Relaxed structures: Fm-3m RbF(100) on I41/a BaMoO4(001)

2 cells of RbF(100) on 1 of BaMoO4(001), with [010] along [100]; the film is strained by +0.0% and +0.0% in the plane and +0.2% along its normal. The learned potential PET-MAD placed the film on the substrate, for up to three pairs of terminations. DFT then relaxed up to 6 Å on each side of the interface, with the rest of the substrate held and the rest of the film rigid, and the same atoms of each slab alone.

The interface (6 Ba, 14 F, 6 Mo, 24 O and 14 Rb atoms), relaxed in r2SCAN+rVV10:
64
Lattice="5.5882 0 0 0 5.5882 0 0 0 50.4" pbc="T T F"
O 4.354 2.029 6.769
O 1.219 3.564 6.768
Ba 2.793 5.587 7.705
Mo 5.584 2.792 7.76
O 0.779 1.482 8.698
O 4.805 4.098 8.707
O 3.495 1.492 9.87
O 2.093 4.094 9.87
Ba 5.588 0.001 10.85
Mo 2.795 2.794 10.853
O 1.496 2.102 11.843
O 4.093 3.486 11.843
O 4.093 0.692 13.014
O 1.496 4.896 13.014
Mo 2.794 0 14.007
Ba 0 2.794 14.007
O 2.102 1.299 14.999
O 3.486 4.29 14.999
O 4.896 1.299 16.171
O 0.692 4.29 16.171
Mo 0 0 17.163
Ba 2.794 2.794 17.163
O 1.299 0.692 18.156
O 4.29 4.896 18.156
O 4.29 2.102 19.327
O 1.299 3.486 19.327
Ba 2.793 0 20.308
Mo 5.588 2.796 20.321
O 0.717 1.516 21.317
O 4.879 4.083 21.313
O 3.57 1.483 22.432
O 2.031 4.125 22.465
Mo 2.806 2.796 23.37
Ba 0 0.01 23.523
O 1.591 2.044 24.393
O 4.044 3.522 24.382
F 5.578 0.022 26.152
Rb 2.789 0.04 26.687
Rb 0.001 2.818 26.737
F 2.791 2.839 27.102
F 2.781 0.031 29.546
Rb 5.575 0.024 29.549
F 5.578 2.818 29.607
Rb 2.783 2.824 29.689
F 0.002 0.025 32.407
Rb 2.796 0.025 32.407
Rb 0.002 2.819 32.407
F 2.796 2.819 32.407
Rb 0.002 0.025 35.208
F 2.796 0.025 35.208
F 0.002 2.819 35.208
Rb 2.796 2.819 35.208
F 0.002 0.025 38.01
Rb 2.796 0.025 38.01
Rb 0.002 2.819 38.01
F 2.796 2.819 38.01
Rb 0.01 0.033 40.806
F 2.797 0.03 40.839
F 0.003 2.824 40.839
Rb 2.804 2.827 40.806
F 0 0.025 43.562
Rb 2.795 0.026 43.616
Rb 0.001 2.82 43.616
F 2.794 2.819 43.562

The strained slab of Fm-3m RbF(100) alone (14 F and 14 Rb atoms), relaxed in r2SCAN+rVV10:
28
Lattice="5.5882 0 0 0 5.5882 0 0 0 30.24" pbc="T T F"
Rb 2.799 0.025 6.711
Rb 0.005 2.819 6.711
F 0.004 0.025 6.766
F 2.798 2.819 6.766
Rb 0.006 0.025 9.525
F 2.798 0.025 9.495
F 0.004 2.819 9.495
Rb 2.8 2.819 9.525
F 0.007 0.024 12.32
Rb 2.801 0.024 12.32
Rb 0.007 2.818 12.32
F 2.801 2.818 12.32
Rb 0.007 0.024 15.121
F 2.801 0.024 15.121
F 0.007 2.818 15.121
Rb 2.801 2.818 15.121
F 0.007 0.024 17.922
Rb 2.801 0.024 17.922
Rb 0.007 2.818 17.922
F 2.801 2.818 17.922
Rb 0.015 0.032 20.719
Rb 2.809 2.826 20.719
F 2.802 0.029 20.751
F 0.008 2.823 20.751
F 0.004 0.024 23.475
Rb 2.8 0.025 23.529
Rb 0.005 2.819 23.529
F 2.799 2.818 23.475
